Relaxed structures: P42/mnm MgF2(101) on Pnma GeS(100)

2 cells of MgF2(101) on 3 of GeS(100), with [010] along [001]; the film is strained by −1.7% and −3.9% in the plane and +2.4% along its normal. The learned potential PET-MAD placed the film on the substrate, for up to three pairs of terminations. DFT then relaxed up to 6 Å on each side of the interface, with the rest of the substrate held and the rest of the film rigid, and the same atoms of each slab alone.

The strained slab of P42/mnm MgF2(101) alone (64 F and 32 Mg atoms), relaxed in r2SCAN+rVV10:
96
Lattice="0 4.4093 0 -10.8062 0 0 0 0 33.6" pbc="T T F"
F -8.33 1.239 6.934
F -2.927 1.239 6.934
F -5.629 1.834 6.934
F -0.226 1.834 6.934
Mg -6.772 0.555 7.745
Mg -1.369 0.556 7.745
Mg -9.473 2.516 7.745
Mg -4.07 2.516 7.745
F -7.855 3.476 8.459
F -2.452 3.477 8.459
F -10.559 4.002 8.46
F -5.154 4.004 8.46
F -6.683 1.29 9.562
F -1.28 1.29 9.562
F -9.385 1.782 9.562
F -3.982 1.782 9.562
Mg -10.509 0.414 10.314
Mg -5.106 0.414 10.314
Mg -7.808 2.656 10.314
Mg -2.405 2.656 10.314
F -6.247 3.506 11.123
F -0.844 3.506 11.124
F -8.949 3.973 11.124
F -3.546 3.973 11.124
F -10.463 1.304 12.112
F -5.06 1.303 12.112
F -7.762 1.767 12.112
F -2.359 1.767 12.112
Mg -8.905 0.433 12.921
Mg -3.502 0.433 12.921
Mg -6.204 2.637 12.921
Mg -0.8 2.637 12.921
F -10.052 3.522 13.727
F -4.649 3.522 13.727
F -7.348 3.956 13.729
F -1.945 3.956 13.729
F -8.823 1.318 14.699
F -3.42 1.318 14.699
F -6.12 1.753 14.701
F -0.717 1.753 14.701
Mg -7.266 0.433 15.507
Mg -1.863 0.433 15.507
Mg -9.967 2.637 15.507
Mg -4.564 2.637 15.507
F -8.413 3.522 16.313
F -3.01 3.522 16.313
F -5.709 3.956 16.315
F -0.305 3.956 16.315
F -7.184 1.318 17.285
F -1.781 1.318 17.285
F -9.883 1.753 17.288
F -4.48 1.753 17.288
Mg -5.627 0.433 18.093
Mg -0.224 0.433 18.093
Mg -8.328 2.637 18.093
Mg -2.925 2.637 18.093
F -6.774 3.522 18.9
F -1.37 3.522 18.9
F -9.472 3.956 18.901
F -4.069 3.956 18.901
F -5.545 1.318 19.872
F -0.141 1.318 19.872
F -8.244 1.753 19.874
F -2.841 1.753 19.874
Mg -9.391 0.433 20.679
Mg -3.988 0.433 20.679
Mg -6.689 2.637 20.68
Mg -1.286 2.637 20.68
F -10.537 3.522 21.486
F -5.134 3.522 21.486
F -7.833 3.956 21.488
F -2.43 3.956 21.488
F -9.337 1.311 22.467
F -3.934 1.311 22.467
F -6.638 1.76 22.468
F -1.235 1.76 22.468
Mg -7.783 0.451 23.278
Mg -2.38 0.451 23.278
Mg -10.485 2.618 23.277
Mg -5.082 2.618 23.277
F -8.918 3.506 24.033
F -3.515 3.506 24.033
F -6.216 3.971 24.033
F -0.813 3.971 24.033
F -7.733 1.28 25.131
F -2.33 1.28 25.131
F -10.434 1.786 25.131
F -5.031 1.786 25.131
Mg -6.125 0.306 25.844
Mg -0.722 0.306 25.844
Mg -8.829 2.76 25.845
Mg -3.426 2.76 25.845
F -7.287 3.463 26.674
F -1.884 3.463 26.674
F -9.986 4.019 26.674
F -4.582 4.019 26.674
